Relaxed structures from a DFT study of the aqueous cleavage of the Si-N bond of Si(OH)3-N(SiH3)2 (a cluster model of silicon nitride) by NH2OH (by its O); 3 further explicit waters

They can include metastable forms and fragments. Learned potentials proposed many of the starting structures.

The reactants' complex (18 H, 2 N, 7 O and 3 Si atoms, singlet), relaxed in B3LYP-D4 in a continuum of water:
30
pbc="F F F"
O 0.348 0.405 1.595
Si 0.781 0.542 0.023
O 2.075 -0.355 -0.403
O -0.449 0.004 -0.941
N 1.163 2.206 -0.192
Si 1.911 2.763 -1.667
Si 0.783 3.355 1.068
O -0.189 -2.636 -1.515
N 1.23 -2.757 -1.386
O -2.908 0.343 0.072
O -1.797 -1.169 2.083
O -1.361 -3.528 0.833
H -0.405 -0.194 1.836
H 1.87 -1.271 -0.77
H -1.381 0.2 -0.647
H 3.34 3.113 -1.461
H 1.822 1.691 -2.685
H 1.215 3.973 -2.172
H 1.173 4.693 0.555
H -0.665 3.37 1.386
H 1.543 3.097 2.315
H -0.367 -1.669 -1.378
H 1.574 -3.058 -2.304
H 1.384 -3.545 -0.749
H -3.084 1.252 0.36
H -2.677 -0.15 0.894
H -1.673 -2.069 1.677
H -2.102 -1.318 2.991
H -2.171 -4.019 0.624
H -0.983 -3.27 -0.041

The products' complex (18 H, 2 N, 7 O and 3 Si atoms, singlet), relaxed in B3LYP-D4 in a continuum of water:
30
pbc="F F F"
O 0.745 0.727 -0.843
Si 1.876 0.497 0.302
O 2.901 -0.705 -0.063
O 2.818 1.802 0.584
N -1.815 1.401 0.486
Si -3.29 0.563 0.184
Si -1.445 2.634 1.636
O 1.077 0.277 1.745
N 0.165 -0.832 1.812
O 1.837 -2.552 -1.705
O -0.399 -2.651 -0.237
O 1.082 -0.403 -3.227
H 0.876 0.371 -1.768
H 2.594 -1.436 -0.662
H 2.399 2.62 0.891
H -4.333 1.147 1.064
H -3.72 0.69 -1.234
H -3.18 -0.892 0.477
H -1.206 2.11 3.009
H -0.217 3.34 1.194
H -2.572 3.598 1.732
H 1.428 -1.256 -2.873
H -0.742 -0.409 2.034
H -1.012 1.114 -0.09
H 0.987 -2.709 -1.208
H 2.226 -3.421 -1.882
H -1.155 -2.281 -0.719
H -0.182 -1.971 0.46
H 1.809 -0.027 -3.747
H 0.451 -1.348 2.65

An intermediate (18 H, 2 N, 7 O and 3 Si atoms, singlet), relaxed in B3LYP-D4 in a continuum of water:
30
pbc="F F F"
O 0.029 -0.69 -1.216
Si -0.714 -0.762 0.287
O -1.892 0.471 -0.027
O -1.891 -1.917 0.583
N 0.055 0.115 1.589
Si -0.821 1.424 2.33
Si 1.663 -0.306 2.107
O 0.608 -2.159 0.707
N 1.363 -2.694 -0.321
O -1.171 2.558 -1.638
O -1.336 0.38 -3.329
O 1.54 1.713 -1.436
H 2.009 1.933 -0.617
H -2.817 0.196 0.018
H -1.53 -2.784 0.814
H -0.856 2.671 1.526
H -2.207 1.049 2.702
H -0.122 1.758 3.601
H 2.624 -0.517 0.994
H 1.753 -1.432 3.07
H 2.184 0.884 2.841
H 1.154 -2.15 -1.186
H 2.369 -2.617 -0.108
H 1.135 -3.688 -0.469
H -0.197 2.472 -1.553
H -1.324 1.275 -2.909
H -0.766 0.457 -4.109
H -1.508 1.89 -0.991
H -0.502 -0.348 -1.977
H 1.169 0.817 -1.282

An intermediate (18 H, 2 N, 7 O and 3 Si atoms, singlet), relaxed in B3LYP-D4 in a continuum of water:
30
pbc="F F F"
O -0.008 -0.003 1.326
Si 0.272 0.736 -0.125
O 0.763 -0.213 -1.392
O 0.538 2.371 -0.291
N 2.286 0.678 0.48
Si 2.491 1.171 2.192
Si 3.043 -0.893 0.049
O -1.449 0.827 -0.53
N -1.821 1.873 -1.435
O -2.492 -0.94 2.087
O -1.086 -1.849 -2.606
O -2.972 -1.321 -0.632
H -0.931 -0.249 1.575
H 0.077 -0.765 -1.841
H -0.239 2.746 -0.763
H 1.496 2.194 2.562
H 3.854 1.739 2.331
H 2.381 -0.038 3.032
H 3.494 -0.867 -1.354
H 4.239 -1.037 0.922
H 2.121 -2.001 0.352
H -3.863 -1.102 -0.945
H -1.936 1.437 -2.356
H 2.715 1.399 -0.114
H -2.801 -1.243 1.203
H -2.353 -1.752 2.599
H -0.77 -2.765 -2.609
H -1.83 -1.834 -1.96
H -2.464 -0.458 -0.621
H -2.758 2.159 -1.137
